Relaxed structures from a DFT study of AlHCl adsorbed on W(110)

They can include metastable forms and reference structures, such as a clean host or a free molecule. Learned potentials proposed many of the starting structures, and made any amorphous part.

A slab (AlClHW64), relaxed in rev-vdW-DF2 with the first 32 atoms held:
67
Lattice="10.9878 0 0 -3.6626 10.3594 0 0 0 25" pbc="T T F"
W 0 0 6
W 2.747 0 6
W 5.494 0 6
W 8.241 0 6
W -0.916 2.59 6
W 1.831 2.59 6
W 4.578 2.59 6
W 7.325 2.59 6
W -1.831 5.18 6
W 0.916 5.18 6
W 3.663 5.18 6
W 6.41 5.18 6
W -2.747 7.769 6
W 0 7.769 6
W 2.747 7.769 6
W 5.494 7.769 6
W 0.916 1.295 8.243
W 3.663 1.295 8.243
W 6.41 1.295 8.243
W 9.156 1.295 8.243
W 0 3.885 8.243
W 2.747 3.885 8.243
W 5.494 3.885 8.243
W 8.241 3.885 8.243
W -0.916 6.475 8.243
W 1.831 6.475 8.243
W 4.578 6.475 8.243
W 7.325 6.475 8.243
W -1.831 9.064 8.243
W 0.916 9.064 8.243
W 3.663 9.064 8.243
W 6.41 9.064 8.243
W 0.001 0.003 10.493
W 2.755 0.011 10.47
W -0.915 2.591 10.488
W 1.829 2.594 10.49
W 4.581 2.593 10.492
W 7.329 2.583 10.49
W 0.908 5.185 10.492
W 3.655 5.181 10.49
W 6.402 5.168 10.469
W 9.148 5.184 10.493
W -2.743 7.775 10.476
W 0.003 7.772 10.493
W 2.749 7.77 10.488
W 5.501 7.763 10.493
W 1.836 10.358 10.49
W 4.586 10.354 10.491
W 3.652 1.28 12.649
W 5.486 3.873 12.636
W 8.25 3.864 12.65
W 0.905 1.3 12.665
W 6.409 1.287 12.656
W 9.158 1.292 12.661
W -0.006 3.898 12.66
W 2.74 3.881 12.656
W 7.298 6.436 12.719
W -0.907 6.494 12.687
W 1.828 6.474 12.661
W 4.556 6.476 12.65
W -1.805 9.101 12.665
W 0.924 9.055 12.665
W 3.678 9.063 12.66
W 6.425 9.08 12.686
H 7.201 6.311 14.534
Al 8.238 7.765 14.748
Cl -2.628 7.954 16.843

A slab (AlClHW64), relaxed in rev-vdW-DF2 with the first 32 atoms held:
67
Lattice="10.9878 0 0 -3.6626 10.3594 0 0 0 25" pbc="T T F"
W 0 0 6
W 2.747 0 6
W 5.494 0 6
W 8.241 0 6
W -0.916 2.59 6
W 1.831 2.59 6
W 4.578 2.59 6
W 7.325 2.59 6
W -1.831 5.18 6
W 0.916 5.18 6
W 3.663 5.18 6
W 6.41 5.18 6
W -2.747 7.769 6
W 0 7.769 6
W 2.747 7.769 6
W 5.494 7.769 6
W 0.916 1.295 8.243
W 3.663 1.295 8.243
W 6.41 1.295 8.243
W 9.156 1.295 8.243
W 0 3.885 8.243
W 2.747 3.885 8.243
W 5.494 3.885 8.243
W 8.241 3.885 8.243
W -0.916 6.475 8.243
W 1.831 6.475 8.243
W 4.578 6.475 8.243
W 7.325 6.475 8.243
W -1.831 9.064 8.243
W 0.916 9.064 8.243
W 3.663 9.064 8.243
W 6.41 9.064 8.243
W 5.48 0.01 10.503
W 8.234 0.001 10.486
W -0.915 2.591 10.49
W 1.842 2.582 10.489
W 4.586 2.6 10.48
W 7.33 2.588 10.492
W -1.824 5.174 10.498
W 0.915 5.178 10.49
W 3.666 5.196 10.467
W 6.414 5.178 10.493
W -2.744 7.766 10.493
W 0.004 7.766 10.492
W 2.743 7.775 10.486
W 5.494 7.769 10.49
W -0.922 10.349 10.48
W 7.311 10.351 10.467
W 0.878 1.26 12.635
W 2.767 3.932 12.635
W 4.573 6.466 12.641
W 6.416 9.072 12.642
W 6.422 1.292 12.665
W 9.146 1.3 12.664
W 0.025 3.867 12.7
W 5.508 3.88 12.654
W 8.255 3.885 12.661
W -0.912 6.462 12.661
W 1.823 6.482 12.664
W 7.323 6.476 12.665
W -1.822 9.053 12.654
W 0.923 9.053 12.665
W 3.665 9.063 12.655
W 3.682 1.281 12.777
H 3.764 1.222 14.587
Al 2.231 2.308 14.74
Cl 1.938 2.524 16.814

A slab (AlClHW64), relaxed in rev-vdW-DF2 with the first 32 atoms held:
67
Lattice="10.9878 0 0 -3.6626 10.3594 0 0 0 25" pbc="T T F"
W 0 0 6
W 2.747 0 6
W 5.494 0 6
W 8.241 0 6
W -0.916 2.59 6
W 1.831 2.59 6
W 4.578 2.59 6
W 7.325 2.59 6
W -1.831 5.18 6
W 0.916 5.18 6
W 3.663 5.18 6
W 6.41 5.18 6
W -2.747 7.769 6
W 0 7.769 6
W 2.747 7.769 6
W 5.494 7.769 6
W 0.916 1.295 8.243
W 3.663 1.295 8.243
W 6.41 1.295 8.243
W 9.156 1.295 8.243
W 0 3.885 8.243
W 2.747 3.885 8.243
W 5.494 3.885 8.243
W 8.241 3.885 8.243
W -0.916 6.475 8.243
W 1.831 6.475 8.243
W 4.578 6.475 8.243
W 7.325 6.475 8.243
W -1.831 9.064 8.243
W 0.916 9.064 8.243
W 3.663 9.064 8.243
W 6.41 9.064 8.243
W 2.735 0.008 10.494
W 5.486 0 10.485
W 10.98 0.008 10.498
W -0.905 2.588 10.483
W 1.829 2.596 10.496
W 4.581 2.59 10.488
W 7.333 2.586 10.493
W -1.832 5.183 10.492
W 0.925 5.197 10.464
W 3.668 5.176 10.494
W 6.42 5.174 10.497
W -2.746 7.771 10.487
W -0.003 7.776 10.486
W 2.749 7.773 10.492
W 5.499 7.763 10.492
W 4.563 10.347 10.465
W 6.385 1.289 12.65
W 0.032 3.945 12.647
W 1.826 6.469 12.649
W 3.651 9.05 12.64
W 6.408 9.032 12.645
W 9.108 1.249 12.684
W 0.949 1.288 12.737
W 3.681 1.299 12.651
W 2.764 3.895 12.659
W 5.512 3.886 12.666
W 8.253 3.898 12.698
W -0.928 6.491 12.658
W 4.576 6.467 12.666
W 7.326 6.466 12.667
W -1.832 9.053 12.654
W 0.909 9.065 12.657
H 9.21 1.068 14.517
Al -0.746 2.517 14.673
Cl 0.984 1.242 15.395

A slab (AlClHW64), relaxed in rev-vdW-DF2 with the first 32 atoms held:
67
Lattice="10.9878 0 0 -3.6626 10.3594 0 0 0 25" pbc="T T F"
W 0 0 6
W 2.747 0 6
W 5.494 0 6
W 8.241 0 6
W -0.916 2.59 6
W 1.831 2.59 6
W 4.578 2.59 6
W 7.325 2.59 6
W -1.831 5.18 6
W 0.916 5.18 6
W 3.663 5.18 6
W 6.41 5.18 6
W -2.747 7.769 6
W 0 7.769 6
W 2.747 7.769 6
W 5.494 7.769 6
W 0.916 1.295 8.243
W 3.663 1.295 8.243
W 6.41 1.295 8.243
W 9.156 1.295 8.243
W 0 3.885 8.243
W 2.747 3.885 8.243
W 5.494 3.885 8.243
W 8.241 3.885 8.243
W -0.916 6.475 8.243
W 1.831 6.475 8.243
W 4.578 6.475 8.243
W 7.325 6.475 8.243
W -1.831 9.064 8.243
W 0.916 9.064 8.243
W 3.663 9.064 8.243
W 6.41 9.064 8.243
W 0.007 0 10.491
W 8.243 0.009 10.486
W 1.836 2.587 10.494
W 4.58 2.588 10.486
W 7.322 2.596 10.485
W 10.068 2.585 10.493
W 0.896 5.165 10.461
W 3.65 5.173 10.484
W 6.399 5.187 10.494
W 9.149 5.183 10.486
W -2.744 7.768 10.485
W 0.004 7.768 10.492
W 2.763 7.767 10.492
W 5.489 7.781 10.491
W 1.841 10.349 10.496
W -0.909 10.357 10.49
W 6.407 1.328 12.646
W 9.17 1.316 12.643
W 0.004 3.889 12.644
W 6.441 9.08 12.637
W 0.924 1.299 12.664
W 3.669 1.286 12.66
W 2.752 3.872 12.653
W 5.5 3.878 12.66
W 8.24 3.894 12.657
W 1.778 6.447 12.653
W -0.937 6.476 12.664
W 4.631 6.456 12.731
W 7.344 6.477 12.667
W -1.821 9.067 12.658
W 0.905 9.051 12.665
W 3.687 9.112 12.716
H 4.713 6.538 14.577
Al 3.024 7.199 14.742
Cl 3.646 9.257 15.352
